Relaxed structures: amorphous SiO2/HfO2 with an oxide layer of 75% Yb and 25% Ca

Each slab has the added oxide between SiO2 below and HfO2 above. Learned potentials melted, quenched and relaxed it. DFT then relaxed only its middle, for up to 12 steps.

A slab (Ca2Hf24O107Si24Yb6), relaxed in r2SCAN:
163
Lattice="10.5 0 0 0 10.5 0 0 0 29" pbc="T T F"
O 5.676 0.878 5.332
O 5.989 3.707 5.464
O 4.788 8.552 5.548
O 7.83 5.786 5.739
O 5.156 6.067 6.094
Si 5.959 2.256 6.214
Si 6.423 5.077 6.24
O -0.001 6.681 6.187
O 2.629 6.923 6.226
Si 5.198 10.013 6.151
Si 4.192 7.309 6.454
O 2.158 2.069 6.608
O 1.403 4.589 6.603
Si 8.938 6.659 6.594
O 8.448 8.192 6.587
O 8.978 0.225 6.822
O 7.445 2.252 6.837
O 3.774 10.405 6.82
Si 1.363 6.176 6.926
O 10.113 2.678 7.13
O 6.44 9.789 7.172
O 4.737 2.256 7.314
Si 1.163 3.161 7.29
Si 3.377 1.341 7.404
Si 8.837 1.728 7.434
Si 8.029 9.513 7.38
O 6.666 4.734 7.834
O 8.926 6.031 8.105
O 4.245 7.67 8.051
O 1.363 6.406 8.554
O 6.693 7.176 8.675
O 1.645 3.34 8.845
Si 7.486 5.762 8.788
O 2.813 1.052 8.901
O 8.643 1.626 9.042
O 8.263 9.516 8.99
Si 5.213 7.354 9.292
Si 1.994 2.077 9.837
Si 8.223 0.332 9.996
O 4.731 5.99 10.121
Si 1.017 6.225 10.068
O 10.251 5.256 10.345
O 5.243 8.547 10.32
O 7.666 5.459 10.426
O 0.886 1.109 10.481
O 0.832 7.689 10.645
O 6.815 0.707 10.794
O 2.212 5.416 10.849
O 2.907 2.693 10.999
O 9.215 0.089 11.255
Si 3.621 6.043 11.312
Si 9.101 5.527 11.422
Si 0.176 0.533 11.835
O 3.241 7.408 12.046
Ca 4.333 9.311 12.035
O 5.097 2.255 12.194
Si 6.391 1.161 12.32
Yb 6.546 4.238 12.285
O 8.728 4.22 12.26
Si 3.454 2.157 12.406
O 9.452 6.765 12.419
O 4.272 5.021 12.46
Yb 1.089 7.715 12.622
O 0.785 9.77 12.682
O 3.098 0.658 12.797
O 0.196 1.727 12.903
O 7.373 2.275 12.915
O 6.023 10.415 13.265
O 2.853 3.164 13.558
Yb 9.227 2.815 13.806
O 6.861 5.511 13.836
Si 3.431 4.647 13.867
O 2.344 5.848 14.15
Ca 8.26 7.443 14.284
O 2.489 8.516 14.415
Yb 2.077 0.107 14.62
O 4.506 4.509 15.021
O 9.695 4.454 15.026
O 6.127 7.771 15.07
Si 2.427 7.121 15.266
O 8.301 9.652 15.344
Yb 6.02 9.861 15.421
O 0.18 0.716 15.535
O 4.028 0.591 15.589
O 8.199 1.744 15.555
Hf 5.886 5.828 15.578
Si 9.123 0.424 15.902
O 0.948 7.152 15.934
O 3.76 6.846 16.147
O 7.163 4.017 16.213
Si 8.666 4.646 16.207
O 8.213 6.25 16.359
O 6.084 0.633 17.235
Hf 4.01 1.615 17.335
O 2.188 0.651 17.466
O 9.165 0.78 17.544
O 9.278 3.682 17.476
Hf 7.353 2.184 17.553
O 2.55 3.17 17.631
O 5.801 6.008 17.65
Yb 0.63 2.01 17.77
O 5.524 3.031 17.811
O 5.911 8.509 17.795
O 2.431 8.589 17.783
O 9.288 8.61 17.779
Hf 0.621 7.5 17.902
Hf 4.015 7.237 18.187
Hf 7.652 7.249 18.167
O 2.033 6.122 18.363
O 9.732 6.224 18.548
O 4.15 0.527 19.053
Hf 2.506 4.393 19.243
Hf 5.754 4.515 19.218
Hf 2.301 9.992 19.203
Hf 5.897 9.963 19.21
Hf 9.276 10.006 19.264
O 0.518 0.621 19.391
O 7.53 0.617 19.352
Hf 9.2 4.552 19.351
O 7.58 3.247 19.513
O 4.152 5.731 19.49
O 7.477 5.746 19.47
O 0.568 3.541 19.599
O 0.627 8.59 19.7
O 4.105 8.573 19.746
O 4.107 3.29 19.833
O 7.618 8.563 19.757
O 2.341 4.475 21.367
O 5.839 4.478 21.367
O 9.332 4.479 21.368
O 2.34 9.725 21.368
O 5.84 9.729 21.369
O 9.333 9.73 21.369
O 2.345 1.949 21.559
O 5.845 1.952 21.565
O 9.345 1.954 21.565
O 2.346 7.2 21.561
O 5.846 7.202 21.565
O 9.344 7.204 21.565
Hf 0.595 3.066 21.852
Hf 4.095 3.067 21.852
Hf 7.593 3.069 21.855
Hf 0.595 8.316 21.852
Hf 4.096 8.316 21.853
Hf 7.594 8.319 21.856
Hf 2.345 0.48 22.952
Hf 5.845 0.481 22.955
Hf 9.344 0.483 22.954
Hf 2.345 5.729 22.95
Hf 5.845 5.729 22.954
Hf 9.344 5.732 22.953
O 0.592 4.437 23.32
O 4.095 4.436 23.323
O 7.59 4.439 23.327
O 0.592 9.687 23.322
O 4.095 9.687 23.324
O 7.59 9.69 23.329
O 0.597 1.628 23.378
O 4.093 1.628 23.379
O 7.596 1.631 23.38
O 0.597 6.877 23.378
O 4.094 6.878 23.379
O 7.596 6.881 23.381

A slab (Ca2Hf24O107Si24Yb6), relaxed in r2SCAN:
163
Lattice="10.5 0 0 0 10.5 0 0 0 29" pbc="T T F"
O 1.223 1.496 5.414
O 0.797 4.043 5.406
O 8.543 4.627 5.382
O 10.306 6.548 5.404
O 5.775 4.204 5.643
O 3.434 2.932 5.698
O 0.224 9.252 5.742
Si 10.056 5 5.887
Si 1.808 2.898 6.022
Si 1.114 0.074 6.195
Si 7.151 4.893 6.206
O 6.842 6.506 6.239
O 2.092 7.518 6.235
O 2.669 10.062 6.248
Si 0.482 7.724 6.287
O 4.549 8.046 6.544
Si 4.738 3.371 6.601
Si 3.081 8.616 6.882
Si 5.918 7.465 7.176
O 5.706 2.26 7.371
O 10.038 4.964 7.518
O 0.391 0.531 7.563
O 8.363 1.619 7.748
O 1.788 3.089 7.66
O 7.397 4.171 7.653
O 6.677 8.809 7.657
O 4.088 4.281 7.797
O 0.072 7.45 7.862
Si 7.131 2.637 8.138
Si 9.507 0.617 8.37
O 2.691 8.867 8.448
Si 2.647 4.184 8.532
O 1.87 5.605 8.522
Si 0.286 5.98 8.543
O 5.611 6.534 8.468
O 8.942 9.605 8.475
Si 7.537 9.067 9.003
O 6.84 2.694 9.74
O 7.531 7.701 9.816
O 6.761 10.216 9.839
O 9.939 1.007 9.912
Si 6.505 6.448 9.905
O 2.789 3.536 9.991
O 10.134 5.907 9.976
Si 2.844 9.255 9.968
O 4.121 10.181 10.282
O 7.55 5.278 10.402
O 1.497 9.879 10.641
O 2.967 7.879 10.792
O 5.351 6.592 11.04
Si 5.614 10.304 10.986
Si 0.057 0.104 11.108
Si 9.053 5.515 11.155
Si 6.273 2.748 11.257
O 4.93 3.669 11.55
Si 3.309 3.874 11.47
O 9.479 9.437 11.51
O 5.673 1.289 11.611
O 3.054 5.491 11.691
Si 3.901 6.884 11.661
O 8.785 6.899 11.956
O 9.816 4.52 12.13
O 5.802 9.236 12.133
O 7.369 3.138 12.368
O 0.589 0.801 12.451
Si 9.373 8.217 12.617
O 2.479 3.203 12.657
O 3.746 7.559 13.114
O 0.454 7.982 13.138
Yb 2.155 9.339 13.097
Ca 1.19 5.254 13.18
O 3.719 0.194 13.961
Si 7.562 3.157 14.005
O 8.554 8.454 13.988
Ca 4.17 2.614 14.125
Yb 5.244 8.959 14.101
Yb 0.485 1.921 14.239
O 8.85 2.232 14.508
O 6.335 2.28 14.643
O 7.468 4.673 14.589
O 1.095 10.221 14.821
O 3.482 4.764 15.05
O 5.569 7.005 15.11
O 0.566 4.094 15.209
O 3.134 8.605 15.193
Yb 10.352 8.441 15.321
O 1.462 6.538 15.422
O 2.306 1.98 15.517
Hf 7.385 6.326 15.709
O 9.439 6.344 15.692
Hf 3.648 6.636 15.725
Hf 2.853 0.041 15.806
Yb 7.466 0.911 15.916
O 5.837 9.983 15.853
Si 0.3 5.506 15.989
O 9.065 9.954 16.1
Yb 2.495 3.758 16.752
O 7.239 7.84 17.249
O 4.334 2.692 17.294
O 7.117 5.347 17.401
O 4.013 5.304 17.526
O 4.025 7.825 17.478
O 0.218 8.093 17.55
O 3.846 0.062 17.605
O 7.245 2.515 17.557
O 0.584 5.221 17.559
O 0.43 0.422 17.65
Hf 5.568 9.27 17.785
O 7.371 10.38 17.945
Hf 5.726 3.947 17.975
Hf 9.375 9.623 18.014
O 2.125 2.754 18.696
Hf 3.865 1.536 19.016
Hf 0.186 6.669 19.037
Hf 4.041 6.648 19.093
Hf 7.407 6.809 19.051
Hf 7.179 1.408 19.205
Hf 0.696 1.5 19.2
O 8.987 8.081 19.348
O 5.705 7.954 19.366
O 5.515 0.21 19.546
O 5.568 2.729 19.534
O 9.168 0.664 19.578
O 5.66 5.411 19.57
O 9.086 5.549 19.593
O 2.114 6.141 19.578
O 2.186 0.368 19.711
O 0.36 1.53 21.262
O 3.866 1.527 21.257
O 7.371 1.527 21.257
O 0.369 6.782 21.271
O 3.876 6.781 21.263
O 7.37 6.78 21.266
O 3.87 4.253 21.448
O 0.367 4.256 21.46
O 7.369 4.252 21.457
O 0.365 9.502 21.463
O 3.866 9.501 21.456
O 7.369 9.499 21.459
Hf 2.116 0.119 21.746
Hf 5.618 0.115 21.74
Hf 9.116 0.119 21.747
Hf 2.12 5.372 21.747
Hf 5.62 5.371 21.745
Hf 9.117 5.372 21.753
Hf 0.366 2.784 22.847
Hf 3.868 2.784 22.839
Hf 7.367 2.779 22.843
Hf 3.869 8.033 22.849
Hf 0.367 8.035 22.856
Hf 7.367 8.032 22.853
O 2.116 1.492 23.213
O 5.619 1.488 23.209
O 9.114 1.489 23.22
O 2.126 6.74 23.221
O 5.619 6.737 23.222
O 9.117 6.739 23.228
O 2.121 3.932 23.269
O 5.615 3.929 23.27
O 9.115 3.931 23.277
O 2.117 9.183 23.277
O 5.617 9.181 23.273
O 9.115 9.183 23.281

A slab (Ca2Hf24O107Si24Yb6), relaxed in r2SCAN:
163
Lattice="10.5 0 0 0 10.5 0 0 0 29" pbc="T T F"
O 4.267 8.167 5.222
O 5.078 5.465 5.275
O 4.216 2.88 5.35
O 3.462 0.288 5.465
O 1.594 2.156 5.744
O 9.48 2.924 5.662
O 6.843 3.628 5.714
Si 5.203 6.975 5.901
O 1.657 8.867 5.861
Si 3.172 1.799 6.021
Si 5.261 3.991 5.975
O 6.788 7.422 6.003
Si 3.259 9.254 5.972
O 10.28 0.239 6.097
O 8.656 5.58 6.185
O 9.494 8.159 6.233
Si 0.085 1.847 6.293
Si 8.335 3.964 6.289
Si 0.212 9.227 6.584
Si 8.275 7.118 6.665
O 4.516 6.729 7.341
O 3.715 9.208 7.543
O 3.427 1.845 7.632
O 4.916 3.97 7.588
O 0.013 2.103 7.895
O 8.313 3.641 7.869
O 0.502 9.185 8.203
O 8.092 7.309 8.285
Si 3.869 7.798 8.34
Si 4.4 2.756 8.561
Si 9.313 2.744 8.763
O 2.362 7.375 8.768
O 5.733 1.923 8.956
Si 1.001 8.047 9.312
Ca 2.463 0.201 9.428
O 8.697 1.382 9.411
O 10.283 7.056 9.587
Si 8.735 7.616 9.711
O 4.669 8.066 9.711
O 3.542 3.374 9.767
O 9.747 3.768 9.944
O 8.832 9.195 10.047
O 1.471 1.82 10.311
Si 8.492 0.22 10.535
Si 5.835 1.404 10.539
O 1.377 8.965 10.576
O 6.892 0.203 10.738
O 7.864 6.711 10.702
O 4.338 0.688 10.791
Si 2.362 2.996 10.862
O 1.476 4.304 11.242
O 4.956 5.853 11.207
Si 4.704 7.41 11.274
Si 10.364 4.173 11.392
O 6.053 2.605 11.519
O 9.36 0.543 11.856
O 3.276 7.852 11.935
O 9.792 5.594 11.954
Si 8.245 6.086 12.141
O 5.846 8.211 12.138
Si 1.997 8.809 12.147
O 3.199 2.531 12.217
Si 3.677 0.93 12.329
O 2.473 10.358 12.316
O 9.903 3.102 12.525
Yb 5.165 4.25 12.592
O 7.363 4.904 12.759
Si 9.762 1.538 13.093
O 0.904 8.275 13.148
O 8.169 7.393 13.154
O 4.683 0.752 13.501
Si 6.675 8.159 13.538
O 0.533 1.155 13.947
O 4.032 5.463 13.896
O 8.424 1.809 14.004
O 7.065 9.536 14.199
O 6.104 3.338 14.405
Hf 8.173 3.815 14.451
Yb 10.011 7.431 14.483
Yb 6.401 0.998 14.572
O 5.995 7.123 14.567
O 9.438 5.267 14.856
Si 4.644 6.329 15.062
O 2.514 3.261 15.342
O 1.166 6.583 15.493
Hf 1.606 1.578 15.664
O 2.453 10.151 15.728
O 3.688 7.389 15.846
O 10.254 9.108 15.886
Hf 1.237 4.641 16.128
O 0.12 2.847 16.221
O 7.661 3.318 16.308
O 5.121 5.374 16.328
Hf 1.858 8.369 16.268
O 5.411 1.434 16.419
Hf 5.682 3.4 16.52
O 2.199 1.425 17.636
Ca 4.011 10.474 17.624
O 2.553 4.923 17.68
Hf 9.54 9.711 17.747
O 8.604 0.971 17.791
O 0.112 4.959 17.805
Yb 9.239 3.149 17.915
O 0.458 7.938 17.914
Yb 4.011 6.466 17.997
O 8.273 8.161 17.984
O 2.948 8.389 17.978
O 8.14 5.074 18.086
O 5.686 3.587 18.499
Hf 9.506 6.516 18.54
O 5.818 9.856 18.882
O 5.778 6.624 19.137
O 0.426 10.152 19.109
Yb 7.074 1.09 19.39
O 0.346 2.939 19.393
Hf 1.629 1.388 19.53
Hf 1.54 4.68 19.497
Hf 6.852 4.836 19.529
Hf 6.885 8.335 19.528
Hf 1.667 8.334 19.566
O 7.992 3.07 19.904
O 0.382 6.428 19.936
O 2.901 6.533 19.914
O 2.812 3.064 20.019
O 8.201 9.909 20.006
O 2.817 10.086 20.001
O 8.156 6.588 20.076
O 1.692 1.285 21.627
O 6.941 1.282 21.627
O 1.692 4.783 21.628
O 6.939 4.784 21.628
O 1.691 8.284 21.626
O 6.942 8.28 21.626
O 4.219 1.284 21.828
O 9.472 1.281 21.826
O 4.219 4.787 21.827
O 9.469 4.779 21.828
O 4.22 8.285 21.825
O 9.47 8.282 21.824
Hf 3.109 3.035 22.111
Hf 8.358 3.03 22.113
Hf 3.108 6.536 22.112
Hf 8.359 6.531 22.111
Hf 3.109 10.033 22.111
Hf 8.36 10.032 22.111
Hf 0.448 1.28 23.214
Hf 5.694 1.283 23.214
Hf 0.445 4.779 23.214
Hf 5.694 4.784 23.215
Hf 0.444 8.28 23.213
Hf 5.697 8.283 23.213
O 1.743 3.031 23.584
O 4.549 3.036 23.64
O 6.989 3.032 23.583
O 9.801 3.029 23.639
O 1.743 6.534 23.585
O 4.552 6.536 23.638
O 6.993 6.535 23.586
O 9.802 6.53 23.636
O 1.743 10.032 23.584
O 4.551 10.033 23.638
O 6.992 10.035 23.583
O 9.801 10.03 23.638

A slab (Ca2Hf24O107Si24Yb6), relaxed in r2SCAN:
163
Lattice="10.5 0 0 0 10.5 0 0 0 29" pbc="T T F"
O 6.141 0.869 5.464
O 5.346 5.989 5.643
O 4.824 8.987 5.585
O 6.362 3.542 5.691
O 8.602 1.873 5.751
O 3.577 0.885 6.085
Si 7.016 2.098 6.091
Si 4.957 0.007 6.192
O 0.947 1.643 6.225
O 10.083 3.88 6.214
O 1.465 5.712 6.319
O 9.335 6.486 6.275
Si 5.143 7.518 6.252
Si 9.977 2.309 6.56
Si 5.979 4.816 6.621
O 6.708 7.78 6.732
Si 10.425 5.354 6.771
Si 2.174 0.802 6.905
O 1.809 9.721 6.877
O 3.753 7.246 7.115
Si 7.979 6.825 7.151
O 7.331 5.355 7.34
Si 2.366 6.455 7.469
O 6.782 2.084 7.704
O 5.356 10.391 7.79
O 5.014 4.557 7.901
O 1.222 7.476 8.015
O 9.706 1.882 8.107
Si 1.21 9.049 8.224
O 10.347 5.186 8.386
O 2.41 1.189 8.501
O 8.545 7.534 8.47
O 10.334 9.829 8.5
Si 6.513 0.741 8.561
O 2.702 5.34 8.596
O 7.905 10.429 8.579
Si 9.359 0.531 8.941
Si 4.13 4.897 9.217
O 2.15 9.323 9.533
Si 2.488 0.352 9.859
Si 0.192 5.422 9.955
O 6.281 1.131 10.102
O 3.746 3.61 10.107
O 4.864 5.985 10.13
Si 8.395 7.384 10.098
O 3.86 0.608 10.546
O 9.428 0.983 10.512
O 9.243 6.039 10.512
O 1.24 6.487 10.638
O 0.469 4.019 10.7
O 6.91 7.253 10.668
O 1.476 1.029 10.934
O 8.913 8.718 10.897
Si 5.234 0.856 11.276
Si 5.972 6.085 11.319
Yb 2.362 3.284 11.582
Si 0.039 0.971 11.686
O 6.917 4.811 11.714
O 5.401 9.986 12.127
Ca 9.149 4.204 12.192
Si 1.673 6.376 12.231
O 5.168 2.116 12.299
O 2.659 5.118 12.513
Si 8.87 9.205 12.454
O 10.303 10.088 12.553
O 0.162 2.181 12.719
O 5.299 6.41 12.752
O 2.162 7.798 12.822
O 7.72 10.23 13.012
O 0.321 5.897 13.118
O 2.924 2.02 13.546
O 9.065 8.029 13.512
Si 6.172 9.995 13.557
Si 4.538 2.004 13.845
Yb 6.162 4.651 13.799
O 7.893 3.413 13.985
Ca 4.049 7.369 14.341
Yb 0.749 8.73 14.302
O 5.377 0.675 14.424
O 6.103 8.671 14.437
Yb 1.096 1.895 14.716
O 4.922 3.286 14.683
O 10.3 3.627 14.878
Hf 0.599 5.563 15.074
O 1.746 10.391 15.113
Si 8.841 2.94 15.189
O 9.251 1.356 15.291
O 1.71 7.18 15.372
Yb 7.876 7.778 15.388
O 6.135 5.973 15.477
O 9.247 6.02 15.678
O 9.677 9.094 15.836
O 2.051 4.381 15.88
O 8.413 3.533 16.638
Hf 9.182 0.088 16.972
O 7.349 9.331 17.058
Yb 2.443 10.467 17.114
O 0.552 1.222 17.188
O 4.1 1.37 17.246
O 3.988 6.688 17.211
O 4.279 9.293 17.174
O 7.457 1.254 17.316
Hf 5.774 5.638 17.413
O 7.57 6.819 17.404
Hf 5.77 0.114 17.633
Hf 2.523 5.259 17.555
Hf 8.992 5.31 17.605
O 0.515 6.005 17.567
O 4.383 4.23 17.856
O 7.076 4.478 18.439
O 2.048 8.902 18.492
O 9.497 9.042 18.563
Hf 7.766 2.642 18.723
O 2.086 3.673 18.705
Hf 3.897 2.552 18.81
O 9.609 3.763 18.823
Hf 0.521 7.667 18.835
Hf 4.018 8.033 18.753
Hf 7.601 8.183 18.848
Hf 0.547 2.363 18.854
O 9.293 1.255 19.247
O 5.793 1.623 19.222
O 5.714 6.761 19.196
O 5.845 9.323 19.17
O 2.326 1.226 19.285
O 2.38 6.559 19.307
O 9.207 6.604 19.323
O 0.552 2.513 20.922
O 4.046 2.516 20.92
O 7.554 2.513 20.919
O 0.551 7.763 20.917
O 4.046 7.765 20.917
O 7.554 7.763 20.915
O 0.557 5.235 21.113
O 4.054 5.239 21.112
O 7.556 5.237 21.107
O 0.555 10.487 21.112
O 4.054 10.49 21.111
O 7.555 10.488 21.113
Hf 2.304 1.107 21.405
Hf 5.806 1.105 21.403
Hf 9.306 1.105 21.404
Hf 2.304 6.356 21.403
Hf 5.806 6.355 21.398
Hf 9.307 6.354 21.4
Hf 0.555 3.77 22.506
Hf 4.054 3.773 22.503
Hf 7.556 3.771 22.5
Hf 0.554 9.018 22.502
Hf 4.054 9.022 22.501
Hf 7.555 9.018 22.5
O 2.304 2.48 22.877
O 5.804 2.481 22.871
O 9.305 2.478 22.875
O 2.307 4.922 22.933
O 5.808 4.921 22.927
O 9.304 4.92 22.929
O 2.302 7.729 22.873
O 5.805 7.729 22.866
O 9.304 7.726 22.869
O 2.306 10.171 22.931
O 5.804 10.169 22.93
O 9.306 10.168 22.931

A slab (Ca2Hf24O107Si24Yb6), relaxed in r2SCAN:
163
Lattice="10.5 0 0 0 10.5 0 0 0 29" pbc="T T F"
O 1.266 4.502 5.16
O 9.204 5.132 5.337
O 0.423 7.21 5.268
O 2.024 1.841 5.485
O 6.231 4.824 5.525
O 7.524 7.031 5.593
O 1.295 9.807 5.553
Si 0.225 5.643 5.724
O 9.134 9.117 5.708
O 6.347 9.361 5.675
O 3.734 3.728 5.869
Si 7.704 5.474 5.931
Si 2.143 3.384 5.989
Si 0.193 8.676 5.993
O 3.873 10.435 6.077
Si 2.305 0.413 6.219
Si 7.675 8.526 6.155
Si 4.957 4.532 6.553
Si 5.14 9.681 6.75
O 4.251 5.845 7.192
O 0.579 5.734 7.318
O 1.551 3.405 7.531
O 7.866 5.01 7.48
O 4.654 8.32 7.489
O 0.396 8.59 7.585
O 2.048 0.667 7.802
O 5.615 3.677 7.77
O 7.579 8.41 7.78
O 5.914 10.472 7.952
O 7.849 2.363 8.219
Si 7.139 3.821 8.299
Si 4.088 7.032 8.279
O 10.101 0.897 8.385
Si 1.022 4.642 8.443
O 2.556 7.418 8.629
Si 7.001 9.549 8.775
Si 1.189 8.236 8.933
Si 1.059 0.552 9.018
Si 8.787 1.434 9.165
O 10.135 4.674 9.344
O 7.985 0.087 9.5
O 4.874 6.656 9.595
O 2.063 4.734 9.735
O 0.148 7.319 9.717
O 1.335 9.619 9.732
O 7.026 4.304 9.883
O 6.445 8.694 10.024
O 1.345 1.619 10.171
Si 10.053 5.989 10.347
O 9.294 2.156 10.537
O 8.555 6.242 10.781
Si 5.502 7.602 10.753
Si 7.321 5.244 11.18
Si 0.239 1.987 11.304
Si 1.728 4.675 11.378
O 0.491 5.728 11.641
O 6.279 6.457 11.637
O 4.443 8.437 11.591
O 0.972 3.299 11.933
O 2.919 4.959 12.359
O 0.11 0.954 12.508
O 7.716 4.552 12.574
Yb 4.495 9.038 13.503
Yb 8.117 6.119 13.99
O 6.471 9.039 14.077
Yb 1.144 1.63 14.184
O 3.848 7.12 14.209
O 3.847 0.412 14.409
Ca 7.932 1.893 14.379
Yb 2.64 5.029 14.414
O 2.906 2.851 14.559
O 5.603 2.662 14.681
O 8.941 8.001 14.74
O 10.006 2.714 14.813
Si 4.197 1.926 15.017
O 0.664 5.05 15.062
O 6.328 6.243 15.065
Si 7.643 9.032 15.159
O 8.533 10.4 15.247
Si 4.791 6.663 15.45
O 8.545 4.812 15.542
O 0.992 0.08 15.566
Si 10.037 4.087 15.712
O 4.231 5.205 15.942
Yb 6.297 4.193 16.146
Hf 10.181 9.219 16.059
O 7.654 2.566 16.5
O 4.521 7.852 16.536
O 4.128 1.686 16.629
O 1.181 8.053 16.622
Ca 2.95 9.905 16.578
O 7.318 8.572 16.655
O 10.384 3.654 17.258
O 9.793 9.15 18.013
O 5.844 3.485 18.18
O 6.03 6.083 18.218
O 2.29 0.904 18.315
O 6.068 0.949 18.426
O 9.541 1.309 18.422
Hf 7.673 2.191 18.363
O 2.599 3.421 18.389
O 2.48 6.211 18.411
O 9.623 6.497 18.412
Hf 0.812 2.418 18.535
Hf 4.282 7.271 18.479
Yb 7.674 7.621 18.464
Hf 4.252 2.212 18.593
Hf 0.869 7.6 18.579
O 2.888 8.772 18.72
O 5.58 8.576 19.186
O 7.993 3.862 19.489
Hf 6.062 4.853 19.82
Hf 9.566 10.296 19.812
O 0.62 3.82 19.938
Hf 2.543 4.843 19.878
Hf 9.532 5.161 19.897
O 7.949 9.136 19.919
Hf 2.355 10.262 19.947
Hf 6.224 10.235 19.973
O 4.339 3.689 20.138
O 0.714 9.046 20.06
O 4.232 0.796 20.257
O 4.317 6.225 20.302
O 0.788 1.109 20.363
O 7.817 1.104 20.374
O 7.744 6.226 20.371
O 0.828 6.305 20.372
O 2.545 5.12 22.002
O 6.048 5.111 22.005
O 9.544 5.115 22.002
O 2.54 10.366 22.001
O 6.046 10.362 22.007
O 9.536 10.365 22.005
O 2.545 2.39 22.203
O 6.045 2.387 22.21
O 9.543 2.39 22.206
O 2.543 7.642 22.187
O 6.042 7.636 22.195
O 9.54 7.64 22.192
Hf 0.792 1.276 22.491
Hf 4.293 1.276 22.497
Hf 7.794 1.273 22.498
Hf 0.791 6.525 22.48
Hf 4.291 6.523 22.485
Hf 7.792 6.521 22.485
Hf 2.545 3.862 23.587
Hf 6.047 3.858 23.592
Hf 9.547 3.861 23.59
Hf 2.541 9.106 23.581
Hf 6.043 9.104 23.585
Hf 9.541 9.104 23.584
O 0.796 2.71 24.018
O 4.294 2.71 24.024
O 7.796 2.708 24.026
O 4.292 5.149 23.957
O 7.797 5.148 23.96
O 0.794 5.151 23.953
O 0.793 7.955 24.007
O 4.289 7.954 24.011
O 7.792 7.952 24.012
O 0.788 10.395 23.956
O 4.288 10.394 23.959
O 7.79 10.392 23.965

A slab (Ca2Hf24O107Si24Yb6), relaxed in r2SCAN:
163
Lattice="10.5 0 0 0 10.5 0 0 0 29" pbc="T T F"
O 4.432 2.27 5.19
O 1.666 3.479 5.307
O 6.175 0.134 5.475
O 9.395 3.806 5.534
O 7.003 2.709 5.608
Si 5.783 1.675 5.917
Si 3.135 2.977 5.923
O 8.606 9.774 5.859
O 7.207 5.324 6.15
O 6.801 7.912 6.132
O 0.163 8.031 6.182
Si 0.353 3.848 6.258
Si 7.929 3.869 6.26
Si 7.053 9.508 6.301
O 0.58 0.2 6.415
O 3.737 4.37 6.488
O 2.503 6.864 6.634
Si 10.016 9.482 6.598
O 2.725 1.775 6.928
O 0.433 5.36 6.875
Si 6.63 6.561 7.037
Si 0.928 6.899 7.088
Si 3.577 5.791 7.234
O 5.041 6.431 7.325
Si 1.262 1.297 7.418
O 0.365 2.667 7.405
O 5.627 1.62 7.551
O 8.175 3.65 7.847
O 6.676 9.743 7.874
O 9.646 9.429 8.166
O 7.392 6.573 8.481
Si 6.426 0.661 8.609
O 0.65 7.372 8.643
O 2.892 5.455 8.665
O 1.536 0.612 8.847
O 7.923 1.244 8.872
Si 8.119 2.843 9.21
Si 10.225 8.468 9.353
O 5.749 0.294 10.041
O 9.482 3.127 9.991
O 6.85 3.42 10.037
Si 7.546 7.149 9.966
O 5.062 5.335 10.204
Si 3.449 5.601 10.212
O 9.031 7.758 10.204
Si 1.307 0.228 10.401
O 6.495 8.278 10.377
O 0.593 9.261 10.428
O 3.158 7.103 10.812
Si 6.331 4.656 10.933
O 7.467 5.886 11.013
O 2.811 4.446 11.112
O 2.631 0.326 11.215
O 0.105 1.069 11.184
Si 5.995 9.618 11.157
Si 9.941 2.585 11.445
O 4.607 9.196 11.881
O 0.545 3.596 11.969
Si 3.617 7.897 12.175
O 7.038 10.058 12.325
O 8.762 2.213 12.423
Si 2.082 3.842 12.43
O 6.085 4.155 12.421
Yb 9.061 0.111 12.75
O 4.506 6.773 12.947
O 2.754 2.561 13.078
Ca 8.695 6.793 13.071
O 2.478 8.566 13.096
Yb 3.006 0.496 13.241
O 9.82 8.708 13.308
O 1.906 5.087 13.469
Si 6.65 4.142 13.949
O 6.737 7.655 14.041
O 8.097 4.833 14.074
Si 5.39 6.792 14.313
Yb 0.94 8.488 14.586
O 6.162 2.804 14.706
Yb 6.507 9.791 14.675
O 4.486 10.447 14.732
O 8.677 0.419 14.814
O 5.628 5.228 14.783
O 1.313 0.222 14.858
Si 1.341 5.201 14.971
O 0.288 6.445 15.03
O 4.543 7.493 15.479
O 0.549 3.918 15.625
O 2.667 5.331 15.935
Hf 10.09 0.534 16.17
Ca 9.069 5.102 16.156
O 3.661 2.312 16.334
Yb 3.145 0.095 16.403
Hf 5.319 3.415 16.455
O 10.247 9.151 16.491
O 2.309 8.468 16.625
O 6.968 9.227 16.579
O 7.284 3.921 16.818
Hf 3.532 6.878 17.021
Yb 2.002 3.305 17.078
O 1.345 1.206 17.473
O 8.915 1.239 17.809
O 4.546 4.898 17.784
O 8.682 6.763 17.837
O 5.842 2.113 17.97
O 1.634 6.48 18.006
O 5.338 7.321 18.147
Hf 0.401 8.138 18.122
Hf 7.21 8.29 18.196
Hf 7.786 2.954 18.417
O 3.86 10.43 18.381
O 9.421 4.159 18.583
O 9.16 8.99 18.952
O 1.921 3.696 19.099
O 1.365 9.368 19.216
Hf 5.295 0.788 19.407
O 6.779 9.87 19.369
Hf 1.873 0.735 19.461
O 6.986 4.482 19.539
Hf 5.402 5.781 19.471
Hf 8.772 0.272 19.648
Hf 8.717 5.713 19.566
Hf 1.788 5.486 19.703
O 0.048 6.649 20.027
O 0.029 1.319 20.096
O 7.277 1.722 20.085
O 3.543 6.41 20.051
O 7.071 6.959 20.06
O 3.584 1.644 20.171
O 1.823 0.372 21.731
O 5.325 0.375 21.73
O 8.831 0.371 21.731
O 1.822 5.621 21.732
O 5.321 5.624 21.73
O 8.831 5.623 21.731
O 1.823 2.9 21.927
O 5.319 2.903 21.924
O 8.82 2.9 21.929
O 1.819 8.15 21.93
O 8.817 8.149 21.929
O 5.319 8.151 21.927
Hf 0.071 1.787 22.214
Hf 3.571 1.788 22.214
Hf 7.069 1.79 22.215
Hf 0.069 7.037 22.217
Hf 3.568 7.039 22.216
Hf 7.067 7.038 22.217
Hf 1.822 4.373 23.316
Hf 5.32 4.374 23.314
Hf 8.823 4.373 23.315
Hf 1.82 9.624 23.316
Hf 5.32 9.624 23.316
Hf 8.82 9.623 23.316
O 0.072 0.417 23.689
O 3.57 0.419 23.687
O 7.072 0.418 23.685
O 0.072 3.227 23.738
O 3.572 3.228 23.74
O 7.068 3.228 23.74
O 0.073 5.668 23.691
O 3.57 5.669 23.689
O 7.071 5.668 23.686
O 0.068 8.477 23.741
O 3.571 8.479 23.741
O 7.066 8.477 23.744
